Relaxed structures from a DFT study of Mo on Si's site at the Si core of the basal 90° Shockley partial in SiC (P63mc)

They can include metastable forms and reference structures, such as a clean host or a free molecule. Learned potentials proposed many of the starting structures, and made any amorphous part.

The defect in the perfect supercell (C448MoSi447, charge -2, net moment 3.8 μB), relaxed in r2SCAN:
896
Lattice="18.6574 -20.1532 -1.5388 18.6574 20.1532 1.5388 0 0 12.3107" pbc="T T T"
Si 18.66 -20.13 -1.535
Si 17.771 -17.628 0
C 17.767 -15.731 -0.002
Si 15.992 -15.114 -0.002
Si 21.325 -15.113 -0.002
C 15.992 -13.224 -0.001
C 21.324 -13.223 -0.001
Si 14.216 -12.596 0
Si 19.547 -12.594 0
Si 24.878 -12.595 -0.001
C 14.216 -10.701 0.001
C 19.548 -10.699 0.001
C 24.878 -10.701 0.001
Si 10.662 -10.079 0.001
Si 15.993 -10.077 0.001
Si 21.325 -10.077 0.001
Si 26.655 -10.078 0
C 10.664 -8.191 0
C 15.993 -8.189 0
C 21.324 -8.188 0
C 26.654 -8.19 -0.001
Si 7.109 -7.561 -0.001
Si 12.439 -7.559 0
Si 17.77 -7.558 -0.001
Si 23.101 -7.559 -0.001
Si 28.431 -7.559 -0.001
C 7.115 -5.668 -0.003
C 12.441 -5.664 -0.002
C 17.77 -5.664 -0.002
C 23.099 -5.664 -0.002
C 28.428 -5.665 -0.002
Si 5.332 -5.045 0.003
Si 10.663 -5.041 -0.001
Si 15.993 -5.04 -0.002
Si 21.323 -5.04 -0.002
Si 26.653 -5.041 -0.002
Si 31.986 -5.04 -0.003
C 5.366 -3.155 -0.013
C 10.668 -3.152 -0.001
C 15.995 -3.152 0
C 21.323 -3.152 -0.001
C 26.651 -3.152 -0.001
C 31.978 -3.151 -0.001
Si 3.592 -2.521 -0.005
Si 8.889 -2.522 -0.001
Si 14.217 -2.521 0
Si 19.547 -2.521 0
Si 24.877 -2.521 0
Si 30.206 -2.521 0
C 3.56 -0.621 0.001
C 8.889 -0.626 0.001
C 14.218 -0.627 0.001
C 19.548 -0.627 0.001
C 24.877 -0.627 0.001
C 30.206 -0.626 0.001
C 35.536 -0.621 -0.003
Si 5.332 -0.001 0.001
Si 10.664 -0.003 0.001
Si 15.994 -0.003 0.001
Si 21.324 -0.003 0.001
Si 26.654 -0.003 0.001
Si 31.986 -0.003 0
C 18.57 16.948 1.393
Si 18.661 -20.129 1.538
Si 20.434 -17.629 1.537
C 15.103 -15.737 1.538
C 20.435 -15.731 1.538
Si 18.656 -15.113 1.539
C 13.327 -13.227 1.538
C 18.658 -13.222 1.539
C 23.99 -13.223 1.539
Si 16.881 -12.595 1.539
Si 22.212 -12.595 1.539
C 11.551 -10.702 1.54
C 16.882 -10.7 1.54
C 22.213 -10.7 1.54
Si 13.328 -10.078 1.54
Si 18.659 -10.077 1.54
Si 23.99 -10.077 1.54
C 7.999 -8.193 1.539
C 13.328 -8.189 1.539
C 18.658 -8.188 1.539
C 23.989 -8.189 1.538
C 29.319 -8.191 1.538
Si 9.774 -7.559 1.539
Si 15.104 -7.558 1.538
Si 20.435 -7.558 1.538
Si 25.766 -7.559 1.538
C 9.777 -5.666 1.537
C 15.105 -5.664 1.537
C 20.434 -5.664 1.537
C 25.764 -5.664 1.537
C 31.094 -5.665 1.537
Si 7.998 -5.042 1.538
Si 13.328 -5.041 1.537
Si 18.658 -5.04 1.537
Si 23.988 -5.04 1.537
Si 29.319 -5.041 1.537
C 8.007 -3.153 1.539
C 13.331 -3.152 1.539
C 18.659 -3.152 1.538
C 23.988 -3.152 1.538
C 29.315 -3.152 1.538
Si 6.227 -2.522 1.54
Si 11.553 -2.521 1.539
Si 16.882 -2.521 1.539
Si 22.212 -2.521 1.538
Si 27.542 -2.521 1.538
Si 32.874 -2.521 1.538
C 6.225 -0.625 1.54
C 11.554 -0.626 1.54
C 16.883 -0.627 1.54
C 22.212 -0.627 1.54
C 27.542 -0.626 1.539
C 32.872 -0.624 1.54
C 0.89 -0.455 1.541
Si 2.665 0.023 1.542
Si 7.998 -0.003 1.54
Si 13.329 -0.003 1.54
Si 18.659 -0.003 1.54
Si 23.99 -0.003 1.539
Si 29.32 -0.003 1.539
Si 34.656 -0.002 1.539
C 2.685 1.917 1.538
C 8 1.888 1.539
C 13.329 1.885 1.539
C 18.659 1.885 1.539
C 23.989 1.885 1.538
C 29.319 1.887 1.538
C 34.65 1.892 1.538
Si 4.45 2.531 1.538
Si 9.774 2.517 1.539
Si 15.105 2.516 1.538
Si 20.436 2.517 1.538
Si 25.766 2.517 1.538
Si 31.098 2.517 1.538
C 4.45 4.426 1.537
C 9.775 4.412 1.537
C 15.104 4.41 1.537
C 20.434 4.41 1.537
C 25.765 4.411 1.537
C 31.095 4.413 1.537
Si 7.997 5.037 1.537
Si 13.327 5.035 1.537
Si 18.658 5.034 1.537
Si 23.988 5.035 1.537
Si 29.319 5.036 1.537
C 7.997 6.926 1.538
C 13.327 6.922 1.538
C 18.658 6.921 1.538
C 23.989 6.922 1.538
C 29.319 6.925 1.538
Si 11.551 7.555 1.538
Si 16.882 7.554 1.538
Si 22.212 7.554 1.538
Si 27.543 7.555 1.538
C 11.55 9.449 1.539
C 16.881 9.445 1.539
C 22.214 9.445 1.539
C 27.544 9.449 1.539
Si 13.328 10.073 1.539
Si 18.659 10.073 1.539
Si 23.99 10.072 1.538
C 13.326 11.961 1.538
C 18.657 11.955 1.537
C 23.992 11.955 1.535
Si 15.106 12.592 1.538
Si 20.437 12.592 1.535
C 15.101 14.486 1.536
C 20.439 14.475 1.528
Si 18.662 15.111 1.547
Si 16.858 17.633 1.51
C 18.649 -18.235 1.554
Si 17.766 -17.622 3.082
C 17.765 -15.727 3.081
Si 15.99 -15.112 3.078
Si 21.323 -15.114 3.076
C 15.991 -13.223 3.078
C 21.324 -13.224 3.078
Si 14.215 -12.595 3.078
Si 19.547 -12.594 3.077
Si 24.878 -12.595 3.078
C 14.216 -10.7 3.079
C 19.548 -10.699 3.079
C 24.878 -10.701 3.079
Si 10.663 -10.079 3.078
Si 15.993 -10.077 3.079
Si 21.325 -10.077 3.078
Si 26.655 -10.078 3.078
C 10.664 -8.191 3.078
C 15.993 -8.189 3.078
C 21.324 -8.188 3.077
C 26.654 -8.19 3.077
Si 7.109 -7.56 3.078
Si 12.439 -7.559 3.077
Si 17.77 -7.558 3.077
Si 23.101 -7.559 3.077
Si 28.431 -7.559 3.077
C 7.115 -5.668 3.078
C 12.441 -5.664 3.076
C 17.77 -5.663 3.076
C 23.099 -5.664 3.075
C 28.428 -5.665 3.075
Si 5.332 -5.044 3.072
Si 10.663 -5.041 3.077
Si 15.993 -5.04 3.076
Si 21.323 -5.04 3.075
Si 26.653 -5.041 3.075
Si 31.986 -5.04 3.076
C 5.365 -3.154 3.091
C 10.668 -3.152 3.078
C 15.995 -3.152 3.077
C 21.323 -3.152 3.077
C 26.651 -3.152 3.077
C 31.979 -3.151 3.077
Si 3.588 -2.519 3.082
Si 8.889 -2.522 3.079
Si 14.217 -2.521 3.078
Si 19.547 -2.521 3.077
Si 24.877 -2.521 3.077
Si 30.206 -2.521 3.077
C 3.561 -0.62 3.079
C 8.889 -0.626 3.079
C 14.219 -0.627 3.079
C 19.548 -0.627 3.079
C 24.877 -0.627 3.078
C 30.206 -0.626 3.078
C 35.537 -0.621 3.081
Si 5.332 -0.001 3.079
Si 10.664 -0.003 3.078
Si 15.994 -0.003 3.079
Si 21.324 -0.003 3.078
Si 26.655 -0.003 3.078
Si 31.986 -0.003 3.078
C 5.337 1.892 3.078
C 10.664 1.886 3.078
C 15.994 1.885 3.078
C 21.324 1.885 3.077
C 26.654 1.886 3.077
C 31.984 1.888 3.077
Si 7.11 2.519 3.078
Si 12.44 2.516 3.077
Si 17.77 2.516 3.077
Si 23.101 2.517 3.077
Si 28.431 2.517 3.077
Si 33.763 2.519 3.077
C 7.111 4.415 3.076
C 12.439 4.411 3.076
C 17.769 4.409 3.076
C 23.1 4.41 3.076
C 28.43 4.412 3.076
Si 5.333 5.04 3.077
Si 10.662 5.036 3.076
Si 15.992 5.035 3.076
Si 21.323 5.035 3.076
Si 26.654 5.035 3.076
Si 31.985 5.037 3.076
C 10.662 6.924 3.077
C 15.992 6.921 3.077
C 21.324 6.921 3.077
C 26.654 6.923 3.077
Si 8.886 7.556 3.077
Si 14.216 7.554 3.077
Si 19.547 7.554 3.077
Si 24.877 7.555 3.077
Si 30.208 7.556 3.077
C 14.215 9.446 3.078
C 19.548 9.445 3.078
C 24.879 9.447 3.078
C 8.886 9.451 3.078
Si 10.663 10.075 3.078
Si 15.993 10.071 3.078
Si 21.324 10.074 3.078
Si 26.654 10.074 3.078
C 15.989 11.954 3.077
C 21.326 11.957 3.077
Si 12.44 12.594 3.077
Si 17.767 12.592 3.077
Si 23.107 12.588 3.077
C 17.757 14.474 3.075
C 23.114 14.464 3.076
Si 15.997 15.112 3.076
Si 21.313 15.111 3.076
C 21.494 16.949 3.078
C 15.99 17.004 3.076
Mo 19.548 17.589 3.073
C 18.656 -18.26 4.618
Si 20.434 -17.634 4.615
C 15.101 -15.738 4.615
C 20.433 -15.736 4.615
Si 18.656 -15.112 4.617
C 13.327 -13.227 4.616
C 18.659 -13.222 4.617
C 23.989 -13.226 4.616
Si 16.881 -12.595 4.616
Si 22.212 -12.596 4.616
C 11.551 -10.702 4.617
C 16.882 -10.7 4.618
C 22.213 -10.7 4.617
Si 13.328 -10.078 4.617
Si 18.659 -10.077 4.617
Si 23.99 -10.077 4.617
C 7.999 -8.192 4.617
C 13.328 -8.189 4.617
C 18.659 -8.188 4.616
C 23.989 -8.189 4.616
C 29.318 -8.191 4.616
Si 9.774 -7.559 4.617
Si 15.104 -7.558 4.616
Si 20.435 -7.558 4.616
Si 25.766 -7.559 4.615
C 9.778 -5.665 4.616
C 15.105 -5.664 4.615
C 20.434 -5.663 4.614
C 25.763 -5.664 4.614
C 31.092 -5.666 4.614
Si 7.999 -5.041 4.615
Si 13.328 -5.04 4.615
Si 18.658 -5.04 4.615
Si 23.988 -5.04 4.614
Si 29.318 -5.041 4.614
C 8.011 -3.152 4.622
C 13.331 -3.152 4.617
C 18.659 -3.152 4.616
C 23.987 -3.152 4.615
C 29.314 -3.152 4.615
Si 6.235 -2.522 4.622
Si 11.554 -2.521 4.617
Si 16.883 -2.521 4.616
Si 22.212 -2.521 4.616
Si 27.541 -2.521 4.615
Si 32.861 -2.523 4.623
C 0.889 -0.62 4.62
C 6.226 -0.625 4.619
C 11.554 -0.626 4.618
C 16.883 -0.627 4.617
C 22.212 -0.627 4.617
C 27.541 -0.626 4.617
C 32.869 -0.625 4.619
Si 2.665 -0.002 4.613
Si 7.999 -0.002 4.618
Si 13.329 -0.003 4.617
Si 18.66 -0.003 4.617
Si 23.989 -0.003 4.617
Si 29.32 -0.003 4.617
Si 34.651 -0.001 4.617
C 2.667 1.892 4.616
C 8 1.888 4.617
C 13.329 1.885 4.617
C 18.659 1.885 4.616
C 23.989 1.885 4.616
C 29.318 1.887 4.616
C 34.647 1.892 4.619
Si 4.442 2.519 4.615
Si 9.775 2.517 4.617
Si 15.105 2.516 4.616
Si 20.436 2.516 4.616
Si 25.766 2.517 4.615
Si 31.097 2.517 4.616
C 4.443 4.416 4.614
C 9.775 4.412 4.615
C 15.104 4.41 4.615
C 20.435 4.41 4.614
C 25.765 4.411 4.614
C 31.095 4.413 4.615
Si 7.997 5.036 4.615
Si 13.327 5.035 4.615
Si 18.658 5.035 4.615
Si 23.988 5.035 4.615
Si 29.319 5.036 4.615
C 7.997 6.926 4.616
C 13.327 6.922 4.616
C 18.658 6.921 4.616
C 23.989 6.922 4.616
C 29.319 6.925 4.616
Si 11.551 7.555 4.616
Si 16.882 7.554 4.616
Si 22.212 7.554 4.616
Si 27.543 7.555 4.616
C 11.55 9.449 4.617
C 16.881 9.445 4.617
C 22.214 9.445 4.617
C 27.544 9.449 4.617
Si 13.328 10.073 4.617
Si 18.659 10.073 4.616
Si 23.99 10.072 4.618
C 13.326 11.961 4.616
C 18.657 11.956 4.617
C 23.992 11.955 4.619
Si 15.106 12.593 4.615
Si 20.437 12.592 4.618
C 15.101 14.486 4.615
C 20.44 14.475 4.623
Si 18.661 15.111 4.605
Si 16.859 17.633 4.642
C 18.575 16.949 4.755
Si 21.32 15.114 6.15
Si 17.769 -17.633 6.155
C 17.767 -15.735 6.154
Si 15.991 -15.115 6.154
Si 21.322 -15.116 6.154
C 15.992 -13.225 6.155
C 21.324 -13.225 6.155
Si 14.216 -12.596 6.155
Si 19.548 -12.593 6.155
Si 24.878 -12.597 6.155
C 14.217 -10.701 6.156
C 19.548 -10.698 6.156
C 24.878 -10.701 6.156
Si 10.663 -10.079 6.156
Si 15.994 -10.077 6.156
Si 21.325 -10.077 6.156
Si 26.655 -10.079 6.156
C 10.664 -8.19 6.156
C 15.993 -8.189 6.155
C 21.324 -8.188 6.155
C 26.653 -8.19 6.155
Si 7.108 -7.559 6.155
Si 12.44 -7.559 6.155
Si 17.77 -7.558 6.155
Si 23.101 -7.558 6.154
Si 28.431 -7.559 6.154
C 7.11 -5.665 6.154
C 12.441 -5.664 6.154
C 17.77 -5.664 6.153
C 23.099 -5.664 6.153
C 28.427 -5.665 6.153
Si 5.33 -5.039 6.152
Si 10.664 -5.04 6.155
Si 15.993 -5.04 6.154
Si 21.323 -5.04 6.153
Si 26.652 -5.041 6.153
Si 31.982 -5.042 6.154
C 5.337 -3.151 6.156
C 10.669 -3.152 6.157
C 15.995 -3.152 6.155
C 21.323 -3.152 6.154
C 26.65 -3.152 6.154
C 31.97 -3.153 6.159
Si 3.555 -2.522 6.153
Si 8.891 -2.521 6.157
Si 14.218 -2.521 6.155
Si 19.547 -2.521 6.155
Si 24.876 -2.521 6.154
Si 30.201 -2.522 6.157
C 3.557 -0.624 6.156
C 8.89 -0.626 6.157
C 14.219 -0.627 6.156
C 19.548 -0.627 6.156
C 24.877 -0.627 6.156
C 30.204 -0.626 6.157
C 35.537 -0.625 6.156
Si 0.002 0 6.155
Si 5.332 -0.003 6.155
Si 10.664 -0.003 6.157
Si 15.995 -0.003 6.156
Si 21.324 -0.003 6.156
Si 26.654 -0.003 6.156
Si 31.984 -0.003 6.156
C 5.332 1.889 6.155
C 10.665 1.886 6.155
C 15.994 1.885 6.155
C 21.324 1.885 6.155
C 26.653 1.886 6.155
C 31.982 1.888 6.156
Si 7.108 2.517 6.155
Si 12.44 2.517 6.155
Si 17.77 2.516 6.155
Si 23.101 2.516 6.155
Si 28.431 2.517 6.154
Si 33.76 2.518 6.155
C 7.109 4.413 6.154
C 12.439 4.411 6.154
C 17.769 4.409 6.153
C 23.1 4.41 6.153
C 28.43 4.412 6.153
Si 5.331 5.037 6.154
Si 10.662 5.035 6.154
Si 15.992 5.035 6.154
Si 21.323 5.035 6.154
Si 26.654 5.035 6.153
Si 31.983 5.037 6.154
C 10.662 6.924 6.155
C 15.992 6.921 6.154
C 21.324 6.921 6.155
C 26.654 6.923 6.155
Si 8.886 7.556 6.155
Si 14.216 7.554 6.155
Si 19.547 7.554 6.154
Si 24.878 7.555 6.155
Si 30.208 7.556 6.155
C 14.215 9.446 6.156
C 19.548 9.445 6.156
C 24.879 9.447 6.157
C 8.886 9.45 6.156
Si 10.663 10.074 6.156
Si 15.992 10.071 6.155
Si 21.325 10.072 6.156
Si 26.654 10.074 6.157
C 15.988 11.954 6.155
C 21.325 11.954 6.157
Si 12.439 12.594 6.154
Si 17.767 12.588 6.159
Si 23.099 12.594 6.154
C 17.761 14.463 6.162
C 23.102 14.488 6.154
Si 15.995 15.107 6.155
C 15.963 16.998 6.172
C 21.325 17.004 6.154
Si 19.535 17.634 6.178
C 18.655 -18.26 7.692
Si 20.434 -17.635 7.695
C 15.101 -15.737 7.691
C 20.433 -15.736 7.692
Si 18.656 -15.112 7.691
C 13.327 -13.227 7.694
C 18.659 -13.222 7.693
C 23.99 -13.226 7.693
Si 16.881 -12.595 7.694
Si 22.212 -12.595 7.694
C 11.552 -10.702 7.695
C 16.882 -10.7 7.695
C 22.213 -10.7 7.695
Si 13.328 -10.078 7.695
Si 18.659 -10.077 7.695
Si 23.99 -10.077 7.694
C 7.998 -8.191 7.694
C 13.329 -8.189 7.694
C 18.659 -8.188 7.694
C 23.989 -8.189 7.693
C 29.317 -8.191 7.693
Si 9.774 -7.559 7.694
Si 15.105 -7.558 7.694
Si 20.435 -7.558 7.694
Si 25.765 -7.559 7.693
C 9.776 -5.664 7.693
C 15.106 -5.664 7.692
C 20.434 -5.663 7.692
C 25.764 -5.664 7.692
C 31.09 -5.667 7.692
Si 7.997 -5.04 7.693
Si 13.329 -5.04 7.693
Si 18.658 -5.04 7.692
Si 23.988 -5.04 7.692
Si 29.316 -5.041 7.692
C 8.002 -3.151 7.694
C 13.332 -3.152 7.694
C 18.659 -3.152 7.694
C 23.987 -3.152 7.693
C 29.309 -3.152 7.693
Si 6.221 -2.521 7.694
Si 11.556 -2.521 7.694
Si 16.883 -2.521 7.694
Si 22.212 -2.521 7.694
Si 27.538 -2.521 7.693
Si 32.868 -2.523 7.693
C 0.889 -0.624 7.695
C 6.223 -0.625 7.695
C 11.555 -0.626 7.695
C 16.883 -0.627 7.695
C 22.212 -0.627 7.695
C 27.54 -0.626 7.695
C 32.871 -0.626 7.695
Si 2.666 -0.003 7.695
Si 7.998 -0.003 7.695
Si 13.33 -0.003 7.695
Si 18.659 -0.003 7.695
Si 23.989 -0.003 7.695
Si 29.318 -0.002 7.695
Si 34.651 -0.003 7.694
C 2.666 1.889 7.694
C 7.998 1.887 7.694
C 13.329 1.886 7.694
C 18.659 1.885 7.694
C 23.989 1.885 7.694
C 29.317 1.887 7.694
C 34.648 1.889 7.694
Si 4.442 2.517 7.694
Si 9.774 2.517 7.694
Si 15.105 2.516 7.694
Si 20.436 2.516 7.693
Si 25.766 2.517 7.693
Si 31.095 2.518 7.693
C 4.442 4.415 7.692
C 9.774 4.412 7.692
C 15.104 4.41 7.692
C 20.434 4.409 7.692
C 25.765 4.411 7.692
C 31.094 4.414 7.692
Si 7.996 5.036 7.693
Si 13.327 5.035 7.693
Si 18.658 5.034 7.692
Si 23.988 5.035 7.692
Si 29.318 5.036 7.692
C 7.997 6.925 7.693
C 13.327 6.922 7.694
C 18.658 6.92 7.693
C 23.989 6.922 7.694
C 29.319 6.925 7.694
Si 11.551 7.555 7.694
Si 16.882 7.554 7.694
Si 22.212 7.554 7.694
Si 27.543 7.556 7.694
C 11.55 9.449 7.695
C 16.882 9.445 7.694
C 22.214 9.446 7.695
C 27.544 9.45 7.695
Si 13.328 10.073 7.694
Si 18.66 10.071 7.695
Si 23.99 10.075 7.695
C 13.325 11.96 7.694
C 18.66 11.953 7.696
C 23.99 11.962 7.694
Si 15.104 12.591 7.693
Si 20.435 12.593 7.692
C 15.097 14.484 7.694
C 20.433 14.487 7.692
Si 18.652 15.108 7.689
C 18.653 16.998 7.714
Si 16.878 17.63 7.695
Si 17.766 -17.622 9.227
C 17.765 -15.727 9.226
Si 15.99 -15.112 9.23
Si 21.322 -15.114 9.232
C 15.991 -13.223 9.232
C 21.324 -13.224 9.232
Si 14.215 -12.595 9.233
Si 19.547 -12.594 9.232
Si 24.878 -12.595 9.232
C 14.217 -10.7 9.234
C 19.548 -10.699 9.234
C 24.878 -10.701 9.233
Si 10.663 -10.079 9.233
Si 15.994 -10.077 9.234
Si 21.325 -10.077 9.233
Si 26.655 -10.078 9.233
C 10.664 -8.19 9.233
C 15.994 -8.188 9.233
C 21.324 -8.188 9.232
C 26.654 -8.19 9.232
Si 7.108 -7.559 9.233
Si 12.44 -7.559 9.233
Si 17.77 -7.558 9.232
Si 23.101 -7.559 9.232
Si 28.431 -7.559 9.232
C 7.11 -5.665 9.231
C 12.441 -5.664 9.231
C 17.77 -5.663 9.231
C 23.099 -5.664 9.231
C 28.427 -5.665 9.231
Si 5.33 -5.04 9.233
Si 10.664 -5.04 9.231
Si 15.993 -5.04 9.231
Si 21.323 -5.04 9.231
Si 26.652 -5.04 9.231
Si 31.982 -5.042 9.23
C 5.336 -3.151 9.232
C 10.669 -3.152 9.231
C 15.995 -3.152 9.233
C 21.323 -3.152 9.232
C 26.65 -3.152 9.233
C 31.97 -3.153 9.227
Si 3.554 -2.52 9.234
Si 8.892 -2.521 9.231
Si 14.218 -2.521 9.233
Si 19.547 -2.521 9.233
Si 24.876 -2.521 9.233
Si 30.201 -2.522 9.23
C 3.557 -0.623 9.234
C 8.89 -0.626 9.233
C 14.219 -0.627 9.234
C 19.548 -0.627 9.234
C 24.877 -0.627 9.234
C 30.204 -0.626 9.233
C 35.537 -0.625 9.233
Si 0.001 0 9.235
Si 5.332 -0.003 9.234
Si 10.664 -0.003 9.233
Si 15.995 -0.003 9.234
Si 21.324 -0.003 9.234
Si 26.654 -0.003 9.234
Si 31.984 -0.003 9.233
C 5.333 1.889 9.233
C 10.664 1.886 9.233
C 15.994 1.885 9.233
C 21.324 1.885 9.233
C 26.653 1.886 9.233
C 31.982 1.888 9.232
Si 7.108 2.517 9.233
Si 12.44 2.516 9.232
Si 17.77 2.516 9.232
Si 23.101 2.516 9.232
Si 28.431 2.517 9.233
Si 33.76 2.519 9.232
C 7.109 4.413 9.231
C 12.439 4.411 9.231
C 17.769 4.409 9.231
C 23.1 4.41 9.231
C 28.43 4.412 9.231
Si 5.33 5.037 9.232
Si 10.662 5.035 9.231
Si 15.993 5.035 9.231
Si 21.323 5.034 9.231
Si 26.654 5.036 9.231
Si 31.983 5.037 9.231
C 10.662 6.924 9.232
C 15.993 6.921 9.232
C 21.324 6.92 9.232
C 26.654 6.924 9.232
Si 8.886 7.556 9.232
Si 14.216 7.554 9.232
Si 19.547 7.553 9.232
Si 24.877 7.555 9.232
Si 30.208 7.556 9.233
C 14.216 9.447 9.233
C 19.549 9.443 9.233
C 24.879 9.449 9.233
C 8.885 9.45 9.233
Si 10.662 10.074 9.233
Si 15.994 10.072 9.233
Si 21.325 10.074 9.233
Si 26.655 10.075 9.233
C 15.992 11.957 9.232
C 21.324 11.96 9.232
Si 12.438 12.593 9.232
Si 17.77 12.591 9.232
Si 23.1 12.595 9.232
C 17.765 14.482 9.231
C 23.1 14.489 9.232
Si 15.99 15.109 9.231
Si 21.319 15.114 9.231
C 15.983 16.999 9.232
C 21.325 17.003 9.233
Si 19.544 17.63 9.232
C 18.653 16.997 10.748
C 18.649 -18.236 10.757
Si 20.434 -17.629 10.773
C 15.103 -15.737 10.769
C 20.435 -15.731 10.769
Si 18.657 -15.113 10.769
C 13.327 -13.227 10.771
C 18.658 -13.222 10.771
C 23.99 -13.224 10.77
Si 16.881 -12.594 10.772
Si 22.212 -12.595 10.771
C 11.552 -10.702 10.773
C 16.882 -10.699 10.773
C 22.213 -10.7 10.772
Si 13.328 -10.078 10.773
Si 18.659 -10.077 10.773
Si 23.99 -10.077 10.772
C 7.999 -8.192 10.771
C 13.328 -8.189 10.772
C 18.659 -8.188 10.772
C 23.989 -8.189 10.771
C 29.318 -8.191 10.771
Si 9.774 -7.559 10.771
Si 15.105 -7.558 10.771
Si 20.435 -7.558 10.771
Si 25.766 -7.559 10.771
C 9.778 -5.665 10.77
C 15.105 -5.664 10.77
C 20.435 -5.664 10.77
C 25.763 -5.664 10.77
C 31.092 -5.666 10.77
Si 7.999 -5.041 10.77
Si 13.328 -5.04 10.77
Si 18.658 -5.04 10.77
Si 23.988 -5.04 10.77
Si 29.318 -5.041 10.77
C 8.011 -3.152 10.767
C 13.331 -3.152 10.771
C 18.659 -3.152 10.771
C 23.987 -3.152 10.771
C 29.314 -3.152 10.771
Si 6.234 -2.522 10.766
Si 11.554 -2.521 10.771
Si 16.883 -2.521 10.772
Si 22.212 -2.521 10.771
Si 27.541 -2.521 10.771
Si 32.86 -2.523 10.763
C 0.888 -0.62 10.771
C 6.226 -0.625 10.771
C 11.554 -0.626 10.773
C 16.883 -0.627 10.773
C 22.212 -0.627 10.773
C 27.541 -0.626 10.773
C 32.869 -0.625 10.77
Si 2.665 -0.002 10.777
Si 7.999 -0.002 10.772
Si 13.329 -0.003 10.773
Si 18.66 -0.003 10.773
Si 23.989 -0.003 10.773
Si 29.32 -0.003 10.772
Si 34.651 -0.001 10.772
C 2.666 1.891 10.772
C 8 1.887 10.771
C 13.329 1.885 10.772
C 18.659 1.885 10.772
C 23.989 1.885 10.771
C 29.318 1.887 10.771
C 34.647 1.892 10.768
Si 4.442 2.518 10.773
Si 9.775 2.517 10.771
Si 15.105 2.516 10.771
Si 20.436 2.516 10.771
Si 25.766 2.517 10.771
Si 31.097 2.517 10.771
C 4.443 4.416 10.771
C 9.775 4.412 10.77
C 15.104 4.41 10.77
C 20.435 4.41 10.77
C 25.765 4.411 10.77
C 31.095 4.413 10.77
Si 7.997 5.036 10.77
Si 13.327 5.035 10.77
Si 18.658 5.034 10.77
Si 23.988 5.035 10.77
Si 29.319 5.036 10.77
C 7.997 6.926 10.771
C 13.327 6.922 10.771
C 18.658 6.92 10.771
C 23.989 6.922 10.771
C 29.319 6.925 10.771
Si 11.551 7.555 10.771
Si 16.882 7.554 10.771
Si 22.212 7.554 10.771
Si 27.543 7.555 10.771
C 11.55 9.449 10.772
C 16.882 9.445 10.772
C 22.214 9.446 10.771
C 27.544 9.45 10.772
Si 13.328 10.073 10.772
Si 18.661 10.071 10.771
Si 23.989 10.074 10.772
C 13.325 11.96 10.771
C 18.66 11.953 10.768
C 23.99 11.961 10.771
Si 15.104 12.591 10.771
Si 20.435 12.593 10.772
C 15.097 14.483 10.768
C 20.434 14.487 10.77
Si 18.651 15.107 10.773
Si 16.877 17.629 10.769
C 5.336 1.891 12.31
C 10.664 1.886 12.31
C 15.994 1.885 12.31
C 21.324 1.885 12.31
C 26.654 1.886 12.31
C 31.984 1.888 12.31
Si 7.11 2.518 12.31
Si 12.44 2.516 12.31
Si 17.77 2.516 12.31
Si 23.101 2.516 12.31
Si 28.431 2.517 12.31
Si 33.763 2.518 12.31
C 7.11 4.414 12.309
C 12.439 4.411 12.309
C 17.769 4.409 12.309
C 23.1 4.41 12.309
C 28.43 4.412 12.309
Si 5.333 5.041 12.309
Si 10.662 5.035 12.309
Si 15.992 5.035 12.309
Si 21.323 5.035 12.309
Si 26.654 5.035 12.309
Si 31.985 5.037 12.309
C 10.662 6.924 12.31
C 15.992 6.921 12.31
C 21.324 6.921 12.309
C 26.654 6.923 12.31
Si 8.885 7.556 12.31
Si 14.216 7.554 12.31
Si 19.547 7.554 12.31
Si 24.878 7.554 12.31
Si 30.208 7.556 12.31
C 14.214 9.446 12.311
C 19.548 9.444 12.311
C 24.88 9.447 12.31
C 8.886 9.451 12.311
Si 10.663 10.074 12.311
Si 15.992 10.071 12.311
Si 21.325 10.072 12.309
Si 26.654 10.074 12.311
C 15.988 11.953 12.309
C 21.325 11.954 12.308
Si 12.439 12.594 12.31
Si 17.767 12.587 12.305
Si 23.099 12.594 12.311
C 17.761 14.462 12.3
C 23.102 14.488 12.309
Si 15.994 15.107 12.306
Si 21.32 15.113 12.314
C 15.961 16.997 12.291
C 21.324 17.005 12.312
Si 19.532 17.633 12.281
